Relaxed structures from a DFT study of CHCHCCHCHCHC adsorbed on Pt(111)

They can include metastable forms and reference structures, such as a clean host or a free molecule. Learned potentials proposed many of the starting structures, and made any amorphous part.

A slab (C7H5Pt76), relaxed in rev-vdW-DF2 with the first 38 atoms held:
88
Lattice="12.1874 0 0 -6.0937 10.5546 0 0 0 25" pbc="T T F"
Pt 0 0 6
Pt 4.811 0.555 6
Pt 9.622 1.111 6
Pt 2.245 1.667 6
Pt 7.056 2.222 6
Pt -0.321 2.777 6
Pt 4.49 3.333 6
Pt 9.301 3.889 6
Pt 1.924 4.444 6
Pt 6.735 5 6
Pt -0.641 5.555 6
Pt 4.169 6.111 6
Pt -3.207 6.666 6
Pt 1.604 7.222 6
Pt 6.414 7.777 6
Pt -0.962 8.333 6
Pt 3.849 8.888 6
Pt -3.528 9.444 6
Pt 1.283 9.999 6
Pt 3.207 0.37 8.283
Pt 8.018 0.926 8.283
Pt 0.641 1.481 8.283
Pt 5.452 2.037 8.283
Pt 10.263 2.592 8.283
Pt 2.886 3.148 8.283
Pt 7.697 3.703 8.283
Pt 0.321 4.259 8.283
Pt 5.132 4.814 8.283
Pt -2.245 5.37 8.283
Pt 2.566 5.925 8.283
Pt 7.377 6.481 8.283
Pt 0 7.036 8.283
Pt 4.811 7.592 8.283
Pt -2.566 8.147 8.283
Pt 2.245 8.703 8.283
Pt -5.132 9.258 8.283
Pt -0.321 9.814 8.283
Pt 4.49 10.369 8.283
Pt 1.602 0.172 10.527
Pt 3.854 1.863 10.52
Pt 1.279 2.972 10.549
Pt 3.198 7.413 10.519
Pt 0.638 8.557 10.528
Pt 5.456 9.068 10.509
Pt -1.921 9.653 10.526
Pt 2.897 10.213 10.527
Pt 6.444 0.801 10.576
Pt 11.241 1.318 10.57
Pt 8.677 2.453 10.626
Pt 6.1 3.524 10.553
Pt -1.277 4.064 10.596
Pt 3.474 4.63 10.577
Pt 8.364 5.174 10.596
Pt 0.938 5.755 10.55
Pt 5.759 6.267 10.556
Pt -1.615 6.857 10.579
Pt -4.144 7.915 10.602
Pt 4.813 0.587 12.845
Pt 9.665 1.031 12.846
Pt 2.313 1.618 12.805
Pt 4.432 3.345 12.821
Pt 6.592 5.111 12.83
Pt -0.579 5.747 12.826
Pt 4.047 6.134 12.85
Pt 1.614 7.323 12.82
Pt 6.33 7.829 12.827
Pt -0.958 8.459 12.827
Pt 3.836 8.885 12.827
Pt -3.529 9.493 12.849
Pt 1.29 10.039 12.841
Pt 6.105 10.483 12.845
Pt -0.203 2.597 12.927
Pt 7.02 2.175 12.995
Pt 9.509 3.795 12.99
Pt 1.869 4.431 12.995
Pt -3.313 6.783 13.023
C 7.768 3.718 13.957
C 0.493 3.743 14.439
C -1.782 4.936 14.424
C 7.324 4.749 14.838
C -0.406 4.826 14.832
C -2.615 6.006 14.964
C 8.159 5.927 15.098
H 1.09 3.274 15.236
H 6.473 4.59 15.508
H -2.109 6.796 15.534
H -0.066 5.492 15.639
H 7.679 6.721 15.675

A slab (C7H5Pt76), relaxed in rev-vdW-DF2 with the first 38 atoms held:
88
Lattice="12.1874 0 0 -6.0937 10.5546 0 0 0 25" pbc="T T F"
Pt 0 0 6
Pt 4.811 0.555 6
Pt 9.622 1.111 6
Pt 2.245 1.667 6
Pt 7.056 2.222 6
Pt -0.321 2.777 6
Pt 4.49 3.333 6
Pt 9.301 3.889 6
Pt 1.924 4.444 6
Pt 6.735 5 6
Pt -0.641 5.555 6
Pt 4.169 6.111 6
Pt -3.207 6.666 6
Pt 1.604 7.222 6
Pt 6.414 7.777 6
Pt -0.962 8.333 6
Pt 3.849 8.888 6
Pt -3.528 9.444 6
Pt 1.283 9.999 6
Pt 3.207 0.37 8.283
Pt 8.018 0.926 8.283
Pt 0.641 1.481 8.283
Pt 5.452 2.037 8.283
Pt 10.263 2.592 8.283
Pt 2.886 3.148 8.283
Pt 7.697 3.703 8.283
Pt 0.321 4.259 8.283
Pt 5.132 4.814 8.283
Pt -2.245 5.37 8.283
Pt 2.566 5.925 8.283
Pt 7.377 6.481 8.283
Pt 0 7.036 8.283
Pt 4.811 7.592 8.283
Pt -2.566 8.147 8.283
Pt 2.245 8.703 8.283
Pt -5.132 9.258 8.283
Pt -0.321 9.814 8.283
Pt 4.49 10.369 8.283
Pt 11.254 1.265 10.526
Pt 8.68 2.406 10.517
Pt -1.239 4.048 10.527
Pt 3.537 4.613 10.521
Pt 0.983 5.717 10.525
Pt 3.197 7.407 10.526
Pt 2.887 10.175 10.508
Pt 1.639 0.139 10.621
Pt 6.405 0.764 10.558
Pt 3.856 1.841 10.552
Pt 1.323 2.901 10.577
Pt 6.128 3.563 10.577
Pt 8.372 5.189 10.554
Pt 5.79 6.291 10.55
Pt -1.586 6.85 10.582
Pt -4.168 7.953 10.595
Pt 0.593 8.513 10.601
Pt 5.469 9.04 10.568
Pt -1.94 9.611 10.594
Pt 4.984 0.623 12.829
Pt 9.64 1.117 12.825
Pt 7.149 2.312 12.84
Pt 4.539 3.377 12.818
Pt 9.398 3.82 12.823
Pt 1.954 4.429 12.847
Pt -0.528 5.477 12.836
Pt 4.099 6.076 12.804
Pt -3.067 6.507 12.83
Pt 1.643 7.193 12.85
Pt 3.79 8.905 12.838
Pt 1.378 10.037 12.824
Pt 6.013 10.552 12.846
Pt -0.284 2.744 12.853
Pt 6.214 7.766 12.923
Pt 2.231 1.718 12.986
Pt 6.754 5.052 13.003
Pt -0.806 8.364 13.021
Pt -3.699 9.306 12.988
C 3.194 0.301 13.953
C 6.85 6.591 14.439
C -3.165 7.96 14.425
C 4.306 0.171 14.839
C 8.239 6.824 14.833
C -1.822 8.148 14.965
C -1.186 9.413 15.099
H 6.142 6.321 15.236
H 4.59 0.986 15.511
H -1.389 7.316 15.534
H -3.544 6.196 15.64
H -0.257 9.432 15.675

A slab (C7H5Pt76), relaxed in rev-vdW-DF2 with the first 38 atoms held:
88
Lattice="12.1874 0 0 -6.0937 10.5546 0 0 0 25" pbc="T T F"
Pt 0 0 6
Pt 4.811 0.555 6
Pt 9.622 1.111 6
Pt 2.245 1.667 6
Pt 7.056 2.222 6
Pt -0.321 2.777 6
Pt 4.49 3.333 6
Pt 9.301 3.889 6
Pt 1.924 4.444 6
Pt 6.735 5 6
Pt -0.641 5.555 6
Pt 4.169 6.111 6
Pt -3.207 6.666 6
Pt 1.604 7.222 6
Pt 6.414 7.777 6
Pt -0.962 8.333 6
Pt 3.849 8.888 6
Pt -3.528 9.444 6
Pt 1.283 9.999 6
Pt 3.207 0.37 8.283
Pt 8.018 0.926 8.283
Pt 0.641 1.481 8.283
Pt 5.452 2.037 8.283
Pt 10.263 2.592 8.283
Pt 2.886 3.148 8.283
Pt 7.697 3.703 8.283
Pt 0.321 4.259 8.283
Pt 5.132 4.814 8.283
Pt -2.245 5.37 8.283
Pt 2.566 5.925 8.283
Pt 7.377 6.481 8.283
Pt 0 7.036 8.283
Pt 4.811 7.592 8.283
Pt -2.566 8.147 8.283
Pt 2.245 8.703 8.283
Pt -5.132 9.258 8.283
Pt -0.321 9.814 8.283
Pt 4.49 10.369 8.283
Pt 1.583 0.196 10.534
Pt 1.27 2.949 10.522
Pt -1.282 4.089 10.521
Pt 3.523 4.627 10.517
Pt 8.348 5.209 10.531
Pt 5.768 6.313 10.518
Pt -4.163 7.988 10.531
Pt 5.43 9.084 10.527
Pt 6.416 0.736 10.578
Pt 11.171 1.291 10.578
Pt 3.87 1.823 10.613
Pt 8.656 2.404 10.562
Pt 6.102 3.524 10.554
Pt 0.971 5.76 10.555
Pt -1.583 6.901 10.561
Pt 3.183 7.412 10.576
Pt 0.657 8.526 10.584
Pt -1.904 9.66 10.589
Pt 2.853 10.196 10.601
Pt -0.003 0.019 12.847
Pt 6.964 2.418 12.828
Pt -0.347 2.797 12.834
Pt 4.42 3.449 12.835
Pt 9.307 3.959 12.805
Pt 1.895 4.397 12.813
Pt 6.74 5.121 12.83
Pt -0.655 5.55 12.821
Pt 4.211 6.134 12.831
Pt -3.212 6.721 12.827
Pt 6.427 7.829 12.829
Pt 3.904 8.868 12.838
Pt -3.557 9.484 12.826
Pt 2.18 1.694 12.857
Pt -0.987 8.307 12.916
Pt 1.29 9.845 12.932
Pt 4.734 0.689 13.037
Pt 9.679 1.143 13.008
Pt 1.665 7.081 12.995
C 7.962 0.912 13.946
C 0.035 9.224 14.495
C 7.086 1.609 14.831
C 1.384 7.239 14.932
C -0.819 10.327 14.956
C 5.716 1.125 15.071
C 0.593 8.248 15.404
H 7.47 2.368 15.521
H -1.718 10.053 15.521
H 5.077 1.803 15.642
H 1.844 6.507 15.603
H 0.38 8.338 16.478

A slab (C7H5Pt76), relaxed in rev-vdW-DF2 with the first 38 atoms held:
88
Lattice="12.1874 0 0 -6.0937 10.5546 0 0 0 25" pbc="T T F"
Pt 0 0 6
Pt 4.811 0.555 6
Pt 9.622 1.111 6
Pt 2.245 1.667 6
Pt 7.056 2.222 6
Pt -0.321 2.777 6
Pt 4.49 3.333 6
Pt 9.301 3.889 6
Pt 1.924 4.444 6
Pt 6.735 5 6
Pt -0.641 5.555 6
Pt 4.169 6.111 6
Pt -3.207 6.666 6
Pt 1.604 7.222 6
Pt 6.414 7.777 6
Pt -0.962 8.333 6
Pt 3.849 8.888 6
Pt -3.528 9.444 6
Pt 1.283 9.999 6
Pt 3.207 0.37 8.283
Pt 8.018 0.926 8.283
Pt 0.641 1.481 8.283
Pt 5.452 2.037 8.283
Pt 10.263 2.592 8.283
Pt 2.886 3.148 8.283
Pt 7.697 3.703 8.283
Pt 0.321 4.259 8.283
Pt 5.132 4.814 8.283
Pt -2.245 5.37 8.283
Pt 2.566 5.925 8.283
Pt 7.377 6.481 8.283
Pt 0 7.036 8.283
Pt 4.811 7.592 8.283
Pt -2.566 8.147 8.283
Pt 2.245 8.703 8.283
Pt -5.132 9.258 8.283
Pt -0.321 9.814 8.283
Pt 4.49 10.369 8.283
Pt 1.589 0.204 10.55
Pt 11.22 1.269 10.53
Pt 8.652 2.402 10.523
Pt -1.285 4.071 10.527
Pt 8.337 5.176 10.537
Pt -1.599 6.863 10.512
Pt -4.198 7.965 10.546
Pt 0.617 8.521 10.517
Pt 2.858 10.175 10.52
Pt 6.381 0.757 10.568
Pt 3.866 1.884 10.596
Pt 1.29 2.973 10.569
Pt 6.081 3.542 10.606
Pt 3.524 4.613 10.587
Pt 0.976 5.701 10.61
Pt 5.77 6.279 10.577
Pt 3.191 7.382 10.553
Pt 5.445 9.029 10.567
Pt -1.939 9.671 10.57
Pt 9.599 1.097 12.826
Pt 2.113 1.56 12.832
Pt 7.137 2.221 12.843
Pt -0.401 2.737 12.809
Pt 9.352 3.864 12.845
Pt 3.989 6.277 12.838
Pt -3.143 6.693 12.793
Pt 1.475 7.316 12.844
Pt -1.008 8.357 12.842
Pt 3.747 8.957 12.832
Pt -3.585 9.387 12.831
Pt 1.225 10.03 12.846
Pt 6.005 10.468 12.838
Pt 6.923 5.008 12.931
Pt -0.698 5.575 12.852
Pt 4.797 0.541 13.022
Pt 4.665 3.47 13.011
Pt 1.766 4.443 13.019
Pt 6.375 7.717 12.998
C 3.834 1.961 13.992
C 4.127 4.832 14.434
C 6.307 6.195 14.442
C 4.914 5.963 14.833
C 2.707 2.095 14.859
C 2.771 4.666 14.959
C 2.11 3.413 15.094
H 7.019 6.439 15.244
H 2.42 1.288 15.539
H 2.348 5.509 15.52
H 4.51 6.603 15.632
H 1.178 3.411 15.663

A slab (C7H5Pt76), relaxed in rev-vdW-DF2 with the first 38 atoms held:
88
Lattice="12.1874 0 0 -6.0937 10.5546 0 0 0 25" pbc="T T F"
Pt 0 0 6
Pt 4.811 0.555 6
Pt 9.622 1.111 6
Pt 2.245 1.667 6
Pt 7.056 2.222 6
Pt -0.321 2.777 6
Pt 4.49 3.333 6
Pt 9.301 3.889 6
Pt 1.924 4.444 6
Pt 6.735 5 6
Pt -0.641 5.555 6
Pt 4.169 6.111 6
Pt -3.207 6.666 6
Pt 1.604 7.222 6
Pt 6.414 7.777 6
Pt -0.962 8.333 6
Pt 3.849 8.888 6
Pt -3.528 9.444 6
Pt 1.283 9.999 6
Pt 3.207 0.37 8.283
Pt 8.018 0.926 8.283
Pt 0.641 1.481 8.283
Pt 5.452 2.037 8.283
Pt 10.263 2.592 8.283
Pt 2.886 3.148 8.283
Pt 7.697 3.703 8.283
Pt 0.321 4.259 8.283
Pt 5.132 4.814 8.283
Pt -2.245 5.37 8.283
Pt 2.566 5.925 8.283
Pt 7.377 6.481 8.283
Pt 0 7.036 8.283
Pt 4.811 7.592 8.283
Pt -2.566 8.147 8.283
Pt 2.245 8.703 8.283
Pt -5.132 9.258 8.283
Pt -0.321 9.814 8.283
Pt 4.49 10.369 8.283
Pt 1.6 0.189 10.525
Pt 3.847 1.839 10.524
Pt 6.105 3.491 10.54
Pt 3.527 4.619 10.53
Pt 8.359 5.164 10.548
Pt 5.783 6.277 10.529
Pt 3.203 7.386 10.542
Pt -4.164 7.95 10.529
Pt 5.457 9.071 10.513
Pt -1.919 9.605 10.548
Pt 6.432 0.705 10.571
Pt 11.225 1.319 10.554
Pt 8.672 2.411 10.553
Pt 1.268 2.976 10.555
Pt -1.262 4.111 10.62
Pt 0.945 5.75 10.619
Pt -1.585 6.838 10.589
Pt 0.644 8.502 10.571
Pt 2.869 10.172 10.554
Pt 4.774 0.596 12.826
Pt 9.597 1.042 12.819
Pt 2.238 1.675 12.832
Pt 7.04 2.167 12.844
Pt 4.506 3.322 12.827
Pt 1.988 4.443 12.835
Pt 6.744 4.983 12.83
Pt 4.232 6.079 12.84
Pt -3.255 6.683 12.817
Pt 6.423 7.761 12.831
Pt 3.929 8.873 12.8
Pt -3.575 9.48 12.832
Pt 6.094 10.535 12.827
Pt -0.296 2.728 12.93
Pt 9.247 3.849 12.911
Pt 1.732 7.204 12.915
Pt -1.082 8.413 12.878
Pt 1.248 9.938 12.997
Pt -0.587 5.661 13.202
C -1.31 3.991 14.107
C 1.146 8.434 14.419
C -0.251 8.097 14.799
C -0.591 6.676 14.952
H 1.873 8.614 15.228
C -1.524 3.818 15.497
H -0.702 8.767 15.55
H 10.349 2.822 15.821
C -0.996 6.157 16.157
C -1.393 4.825 16.428
H -0.974 6.844 17.012
H -1.621 4.578 17.468
